Relaxed surfaces of Fe2Co13 (C2/m)

Miller indices refer to the conventional cell with roughly a = 11.9 Å, b = 4.0 Å, c = 7.3 Å, beta = 105.8°. A slab's termination, or an adsorbate's site, needn't be the most stable one. Unless it was free, the lattice is the bulk crystal's, which may come from another functional.

A (010) slab (78 Co and 12 Fe atoms, net moment 184.1 μB), relaxed in r2SCAN with the first 30 atoms held:
90
Lattice="7.3058 0 0 3.2411 11.4739 0 0 0 24.0739" pbc="T T F"
Co 0 0 11.044
Co 4.613 0.751 11.044
Fe 1.897 1.538 11.044
Co 6.471 2.287 11.044
Co 3.788 3.059 11.044
Co 8.386 3.826 11.044
Co 5.688 4.596 11.044
Co 2.974 5.331 11.044
Co 7.573 6.143 11.044
Co 4.859 6.877 11.044
Co 2.161 7.648 11.044
Co 6.759 8.415 11.044
Co 4.076 9.186 11.044
Fe 8.65 9.935 11.044
Co 5.934 10.723 11.044
Co 5.952 0.406 13.03
Co 3.239 1.141 13.03
Co 0.541 1.911 13.03
Co 5.139 2.678 13.03
Co 2.455 3.45 13.03
Fe 7.03 4.199 13.03
Co 4.313 4.986 13.03
Co 1.621 5.737 13.03
Co 6.234 6.488 13.03
Fe 3.517 7.275 13.03
Co 8.092 8.024 13.03
Co 5.408 8.796 13.03
Co 10.006 9.563 13.03
Co 7.308 10.333 13.03
Co 4.595 11.068 13.03
Fe 1.907 1.529 7.026
Fe 8.64 9.945 7.026
Co 4.592 0.764 7.133
Co 6.49 2.297 7.119
Co 3.794 3.054 7.149
Co 8.361 3.837 7.111
Co 5.709 4.582 7.111
Co 2.979 5.348 7.136
Co 7.568 6.126 7.136
Co 4.838 6.892 7.111
Co 2.186 7.637 7.111
Co 6.753 8.42 7.149
Co 4.057 9.177 7.119
Co 5.955 10.71 7.133
Co 0 0 7.154
Co 5.949 0.409 9.044
Co 3.22 1.144 9.042
Co 0.556 1.903 9.045
Co 2.444 3.454 9.027
Fe 7.029 4.198 9.048
Co 4.325 4.975 9.044
Co 6.222 6.499 9.044
Fe 3.518 7.276 9.048
Co 8.103 8.02 9.027
Co 9.99 9.57 9.045
Co 7.326 10.33 9.042
Co 4.597 11.065 9.044
Co 5.143 2.668 9.065
Co 1.621 5.737 9.065
Co 5.404 8.806 9.065
Co 0 0 15.009
Co 4.601 0.762 15.029
Fe 1.897 1.539 15.026
Co 6.483 2.283 15.047
Co 3.784 3.069 15.009
Co 8.37 3.833 15.029
Co 5.706 4.593 15.032
Co 2.977 5.328 15.03
Co 7.57 6.146 15.03
Co 4.841 6.881 15.032
Co 2.177 7.64 15.029
Co 6.763 8.405 15.009
Co 4.064 9.191 15.047
Fe 8.649 9.935 15.026
Co 5.946 10.712 15.029
Co 5.948 0.389 16.937
Co 5.132 2.683 16.925
Co 4.334 4.973 16.94
Co 1.621 5.737 16.92
Co 6.213 6.501 16.94
Co 5.414 8.791 16.925
Co 4.599 11.085 16.937
Co 3.217 1.155 16.963
Co 0.566 1.9 16.962
Co 2.437 3.44 16.955
Fe 7.02 4.208 17.048
Fe 3.527 7.266 17.048
Co 8.11 8.034 16.955
Co 9.981 9.574 16.962
Co 7.33 10.319 16.963

A (312) slab (78 Co and 12 Fe atoms, net moment 184 μB), relaxed in r2SCAN with the first 30 atoms held:
90
Lattice="8.4299 0 0 4.2145 9.9383 0 0 0 24.1134" pbc="T T F"
Co 4.198 1.991 11.047
Co 8.422 7.94 11.046
Co 2.816 0.004 11.08
Co 5.613 0.005 11.062
Co 1.413 1.965 11.056
Fe 7.03 1.979 11.067
Co 2.81 3.972 11.064
Co 5.619 3.972 11.063
Co 8.428 3.972 11.061
Fe 4.207 5.965 11.059
Co 7.039 5.954 11.079
Co 9.825 5.979 11.07
Co 5.625 7.939 11.063
Co 11.239 7.948 11.064
Co 4.214 9.934 11.062
Co 1.389 0.005 13.035
Co 5.618 1.986 13.049
Fe 9.828 3.979 13.047
Co 5.612 5.954 13.034
Co 9.834 7.948 13.05
Co 11.248 9.917 13.044
Co 2.809 1.986 13.051
Co 8.43 1.986 13.052
Co 4.23 3.968 13.067
Co 7.015 3.993 13.057
Co 2.815 5.953 13.051
Co 8.429 5.962 13.052
Co 4.221 7.956 13.068
Co 7.018 7.957 13.05
Fe 8.436 9.931 13.055
Fe 5.611 0.012 7.045
Co 5.63 3.939 7.148
Co 2.774 3.967 7.122
Co 8.447 3.969 7.127
Fe 4.217 5.947 7.074
Co 9.833 5.952 7.15
Co 5.644 7.946 7.126
Co 8.405 7.937 7.13
Co 4.213 9.926 7.147
Co 1.397 1.972 7.154
Co 4.195 1.981 7.158
Co 7.041 1.959 7.173
Co 7.019 5.954 7.152
Co 11.238 7.945 7.169
Co 7.043 9.927 7.153
Co 4.217 3.956 9.043
Co 7.02 3.988 9.048
Co 11.219 9.925 9.037
Co 1.398 0.004 9.068
Co 2.808 1.977 9.077
Co 5.628 1.997 9.078
Co 8.422 1.987 9.09
Fe 9.838 3.971 9.066
Co 2.824 5.961 9.065
Co 5.601 5.953 9.07
Co 8.429 5.957 9.086
Fe 7.016 7.949 9.065
Co 9.837 7.934 9.066
Co 4.219 7.969 9.063
Co 8.451 9.929 9.066
Co 2.828 0.005 15.044
Co 8.43 0.002 15.028
Fe 7.021 1.987 15.048
Co 2.8 3.961 15.035
Co 5.62 3.981 15.036
Co 8.436 3.971 15.023
Co 4.191 5.968 15.048
Co 7.03 5.954 15.045
Fe 5.627 7.947 15.048
Co 11.236 7.963 15.047
Co 9.819 9.935 15.049
Co 1.408 1.97 15.066
Co 4.211 2.002 15.07
Co 9.854 5.971 15.077
Co 8.424 7.927 15.051
Co 9.817 3.999 16.94
Co 9.834 7.951 16.945
Co 1.409 0.004 16.962
Fe 4.211 0.011 17.039
Co 7.026 0.006 16.964
Co 2.799 2.019 16.965
Co 5.654 1.991 16.991
Co 8.411 1.989 16.987
Co 4.233 3.977 16.956
Co 7.031 3.986 16.959
Co 5.6 5.969 16.961
Co 8.43 5.97 16.967
Co 4.238 7.959 16.984
Co 6.999 7.95 16.988
Fe 2.818 5.946 17.068

A (60-1) slab (78 Co and 12 Fe atoms, net moment 183.9 μB), relaxed in r2SCAN with the first 30 atoms held:
90
Lattice="3.9735 0 0 1.9868 21.0921 0 0 0 24.12" pbc="T T F"
Co 3.974 15.475 11.044
Co 1.987 -0.001 11.068
Co 3.974 1.425 11.079
Co 1.987 2.814 11.066
Co 3.974 4.217 11.067
Co 1.987 5.606 11.053
Co 3.974 7.032 11.065
Fe 1.987 8.438 11.076
Co 3.974 9.838 11.058
Co 1.987 11.266 11.056
Co 3.974 12.649 11.089
Co 1.987 14.062 11.066
Co 1.987 16.857 11.076
Co 3.974 18.286 11.075
Fe 1.987 19.685 11.057
Co 1.987 1.413 13.031
Fe 3.974 5.623 13.044
Co 1.987 12.636 13.041
Co 3.974 16.868 13.045
Co 1.987 18.297 13.044
Co 0 0 13.054
Co 3.974 2.795 13.064
Co 1.987 4.224 13.062
Co 1.987 7.029 13.055
Co 3.974 8.455 13.066
Co 1.987 9.844 13.053
Co 3.974 11.248 13.054
Co 3.974 14.062 13.052
Fe 1.987 15.468 13.063
Co 3.974 19.679 13.076
Fe 1.987 5.624 7.034
Fe 3.974 15.468 7.049
Co 1.987 0.004 7.119
Co 1.987 2.795 7.113
Co 1.987 8.447 7.15
Co 1.987 11.265 7.124
Co 3.974 12.652 7.142
Co 1.987 14.022 7.146
Co 3.974 18.289 7.133
Co 3.974 1.42 7.156
Co 3.974 4.207 7.198
Co 3.974 7.058 7.185
Co 3.974 9.83 7.165
Co 1.987 16.878 7.185
Co 1.987 19.669 7.182
Co 1.987 4.246 9.027
Co 3.974 16.861 9.041
Co 3.974 19.671 9.04
Co 0 0 9.087
Fe 1.987 1.404 9.054
Co 3.974 2.802 9.09
Co 3.974 5.625 9.087
Co 1.987 7.015 9.065
Co 3.974 8.452 9.069
Co 1.987 9.829 9.078
Co 3.974 11.249 9.082
Fe 1.987 12.65 9.06
Co 3.974 14.079 9.068
Co 1.987 15.477 9.072
Co 1.987 18.284 9.102
Co 1.987 2.812 15.038
Co 3.974 4.233 15.042
Co 1.987 8.437 15.033
Co 1.987 11.26 15.03
Co 1.987 14.061 15.033
Co 1.987 16.869 15.018
Co 1.987 19.677 15.048
Fe 3.974 1.411 15.06
Co 1.987 5.61 15.051
Co 3.974 7.047 15.055
Co 3.974 9.815 15.093
Fe 3.974 12.657 15.066
Co 3.974 15.483 15.08
Co 3.974 18.292 15.079
Co 3.974 21.074 15.052
Co 1.987 7.003 16.935
Co 1.987 9.855 16.922
Co 1.987 15.484 16.938
Co 1.987 18.276 16.935
Co 3.974 0.04 16.974
Co 1.987 1.41 16.978
Co 3.974 2.796 16.996
Co 1.987 4.231 16.955
Co 3.974 5.615 16.97
Co 3.974 11.267 17.007
Co 1.987 12.641 16.964
Co 3.974 14.057 17.001
Co 3.974 16.864 16.987
Fe 3.974 8.437 17.086
Fe 3.974 19.686 17.071

A (31-3) slab (78 Co and 12 Fe atoms, net moment 184.3 μB), relaxed in r2SCAN with the first 30 atoms held:
90
Lattice="8.4299 0 0 -1.4029 9.9394 0 0 0 24.1177" pbc="T T F"
Co 4.207 5.967 11.045
Co 5.627 0.014 11.058
Co 1.415 1.978 11.085
Co 4.2 1.969 11.059
Fe 7.032 1.989 11.07
Co 0.002 3.974 11.065
Co 2.811 3.973 11.065
Co 5.62 3.971 11.065
Co 1.422 5.976 11.071
Fe 7.02 5.957 11.06
Co -0.005 7.931 11.072
Co 2.812 7.949 11.064
Co 5.628 7.949 11.073
Co 1.407 9.935 11.066
Co 7.021 9.936 11.057
Co 2.818 2 13.046
Co 5.615 1.983 13.044
Co 1.39 3.955 13.046
Fe 4.21 7.943 13.047
Co 1.398 7.953 13.033
Co 0.001 1.982 13.054
Fe 4.223 3.975 13.058
Co 7.035 3.964 13.072
Co 0.002 5.959 13.053
Co 2.811 5.957 13.053
Co 5.622 5.96 13.053
Co 7.043 7.963 13.059
Co 0.002 9.936 13.052
Co 2.819 9.935 13.061
Co 5.615 9.918 13.06
Co 0.003 0.005 7.131
Co 1.418 2.003 7.141
Fe 4.212 1.982 7.057
Co 0 3.974 7.122
Co 2.789 3.996 7.123
Fe 2.818 7.948 7.054
Co -0.001 7.952 7.149
Co 1.368 9.938 7.138
Co 5.644 0.005 7.172
Co 7.025 1.995 7.167
Co 5.628 3.964 7.151
Co 1.401 5.962 7.16
Co 4.225 5.967 7.155
Co 7.023 5.966 7.174
Co 5.616 7.927 7.164
Co 7.025 3.974 9.046
Fe 1.405 0.001 9.066
Co -0.003 1.983 9.087
Co 2.828 1.988 9.068
Co 5.603 1.988 9.068
Fe 1.397 3.963 9.055
Co 4.227 3.989 9.058
Co 2.809 5.949 9.069
Co -0.001 5.97 9.081
Co 5.623 5.963 9.084
Co 1.416 7.944 9.053
Co 4.2 7.956 9.065
Co 7.033 7.963 9.077
Co 2.816 9.929 9.06
Co 5.62 9.918 9.066
Co 4.21 1.969 15.04
Co 0.003 3.983 15.049
Co 2.814 3.961 15.036
Co 5.619 3.968 15.034
Co -0.016 7.943 15.05
Co 2.816 7.949 15.03
Co 5.639 7.943 15.049
Co 5.622 0.013 15.052
Co 8.426 0.003 15.057
Co 1.396 1.987 15.065
Co 7.043 1.976 15.052
Co 7.016 5.943 15.06
Fe 1.416 5.968 15.062
Co 4.217 5.957 15.071
Fe 1.407 9.93 15.052
Co 4.219 3.966 16.943
Co 5.598 9.926 16.946
Co 2.813 1.979 16.968
Co 5.627 2.004 16.954
Co 1.412 3.969 16.958
Co 7.018 3.965 16.962
Co 0.023 5.935 16.995
Co 2.812 5.957 16.996
Co 5.615 5.968 16.967
Co 1.395 7.928 16.976
Co 4.218 7.936 16.95
Co 0.041 9.933 16.98
Co 2.81 9.926 16.987
Fe -0.005 1.983 17.064
Fe 7.03 7.949 17.061

A (10-1) slab (52 Co and 8 Fe atoms, net moment 123.9 μB), relaxed in r2SCAN with the first 20 atoms held:
60
Lattice="3.9735 0 0 0 12.1726 0 0 0 26.7814" pbc="T T F"
Co 0 9.738 11.646
Co 0 0 11.669
Co 0 2.435 11.692
Co 0 4.873 11.659
Co 0 7.3 11.679
Co 1.987 0.834 12.81
Co 1.987 3.248 12.818
Co 1.987 5.699 12.825
Fe 1.987 8.123 12.811
Co 1.987 10.552 12.817
Co 0 1.607 13.956
Co 0 4.058 13.964
Co 0 6.472 13.972
Co 0 8.927 13.965
Fe 0 11.356 13.971
Co 1.987 0.006 15.103
Co 1.987 2.433 15.122
Co 1.987 4.871 15.09
Co 1.987 7.306 15.112
Co 1.987 9.741 15.135
Fe 0 8.844 7.134
Co 0 1.578 7.18
Co 0 4.006 7.247
Co 0 6.413 7.238
Co 0 11.3 7.259
Co 1.987 2.432 8.123
Co 1.987 7.322 8.148
Co 1.987 0.005 8.194
Co 1.987 4.861 8.202
Co 1.987 9.737 8.183
Fe 0 0.804 9.367
Co 0 3.215 9.406
Co 0 5.681 9.403
Co 0 8.105 9.371
Co 0 10.539 9.411
Co 1.987 1.626 10.522
Fe 1.987 4.059 10.514
Co 1.987 6.49 10.503
Co 1.987 8.928 10.519
Co 1.987 11.35 10.524
Co 0 0.816 16.278
Fe 0 3.247 16.267
Co 0 5.68 16.26
Co 0 8.129 16.257
Co 0 10.551 16.262
Co 1.987 1.625 17.378
Co 1.987 4.091 17.375
Fe 1.987 6.503 17.414
Co 1.987 8.94 17.371
Co 1.987 11.374 17.411
Co 0 2.445 18.58
Co 0 7.301 18.588
Co 0 9.741 18.598
Co 0 12.157 18.634
Co 0 4.874 18.658
Co 1.987 0.893 19.543
Co 1.987 3.3 19.534
Co 1.987 8.179 19.523
Co 1.987 5.728 19.601
Fe 1.987 10.635 19.648

A (40-1) slab (52 Co and 8 Fe atoms, net moment 122.6 μB), relaxed in r2SCAN:
60
Lattice="3.9735 0 0 1.9868 14.2015 0 0 0 25.7487" pbc="T T F"
Co 3.974 4.587 7.19
Co 1.987 5.92 7.39
Co 3.974 7.238 7.557
Fe 1.987 8.657 7.621
Co 3.974 10.036 7.962
Co 1.987 11.433 8.108
Co 3.974 12.789 8.346
Co 0 0.001 8.482
Co 1.987 1.385 8.706
Co 3.974 2.743 8.792
Co 1.987 4.11 8.918
Fe 3.974 5.563 9.244
Co 1.987 7.005 9.461
Co 3.974 8.384 9.646
Co 1.987 9.752 9.791
Co 3.974 11.154 10.057
Co 1.987 12.531 10.187
Co 3.974 13.926 10.439
Fe 3.974 1.106 10.602
Co 1.987 2.505 10.793
Co 3.974 3.889 10.971
Co 1.987 5.256 11.183
Co 3.974 6.679 11.398
Co 1.987 8.096 11.585
Co 3.974 9.451 11.807
Co 1.987 10.868 11.987
Fe 3.974 12.26 12.198
Co 1.987 13.656 12.398
Co 1.987 0.866 12.619
Co 3.974 2.23 12.778
Co 1.987 3.618 12.971
Co 3.974 4.982 13.13
Co 1.987 6.393 13.351
Fe 3.974 7.79 13.551
Co 1.987 9.181 13.761
Co 3.974 10.598 13.942
Co 1.987 11.954 14.163
Co 3.974 13.371 14.35
Co 3.974 0.592 14.566
Co 1.987 1.959 14.778
Co 3.974 3.343 14.955
Fe 1.987 4.742 15.147
Co 3.974 6.124 15.31
Co 1.987 7.519 15.562
Co 3.974 8.895 15.692
Co 1.987 10.297 15.958
Co 3.974 11.665 16.103
Co 1.987 13.044 16.288
Fe 1.987 0.286 16.504
Co 3.974 1.738 16.831
Co 1.987 3.105 16.956
Co 3.974 4.463 17.043
Co 1.987 5.847 17.266
Co 3.974 7.26 17.403
Co 1.987 8.617 17.641
Co 3.974 10.014 17.787
Fe 1.987 11.393 18.127
Co 3.974 12.812 18.192
Co 1.987 14.13 18.359
Co 1.987 1.261 18.558

A (11-1) slab (39 Co and 6 Fe atoms, net moment 92.9 μB), relaxed in r2SCAN:
45
Lattice="6.2838 0 0 -3.1404 7.7008 0 0 0 23.325" pbc="T T F"
Fe 4.343 0.983 7.121
Co 1.835 4.087 7.2
Co 3.72 5.628 7.228
Co -0.676 7.141 7.206
Co -0.038 2.529 7.258
Co 1.899 1.529 8.137
Co 1.26 6.152 8.131
Co 6.271 0.011 8.192
Co 3.758 3.07 8.183
Co -0.642 4.63 8.165
Co 3.777 0.506 9.359
Co -0.622 2.051 9.399
Co 1.245 3.575 9.384
Co 3.131 5.144 9.392
Fe -1.26 6.67 9.386
Co 1.264 1.029 10.514
Fe 3.137 2.565 10.5
Co -1.253 4.095 10.509
Co 0.637 5.659 10.501
Co 2.498 7.184 10.511
Co 5.027 1.538 11.662
Co 0.616 3.098 11.658
Co 2.522 4.613 11.665
Co -1.891 6.163 11.66
Co 0.014 7.679 11.667
Fe 0.634 0.511 12.825
Co 2.507 2.047 12.811
Co 4.416 3.593 12.814
Co -0.006 5.118 12.824
Co 1.884 6.682 12.816
Co 4.393 1.025 13.926
Fe 1.891 4.106 13.939
Co 3.783 5.633 13.933
Co -0.614 7.201 13.941
Co -0.006 2.57 13.966
Co 0.013 0.005 15.142
Co 3.784 3.065 15.133
Co 1.872 1.547 15.188
Co -0.629 4.625 15.194
Co 1.273 6.146 15.16
Co 3.809 0.547 16.067
Co 1.307 3.636 16.119
Co 3.194 5.148 16.097
Co -1.205 6.69 16.125
Fe -0.572 2.093 16.204
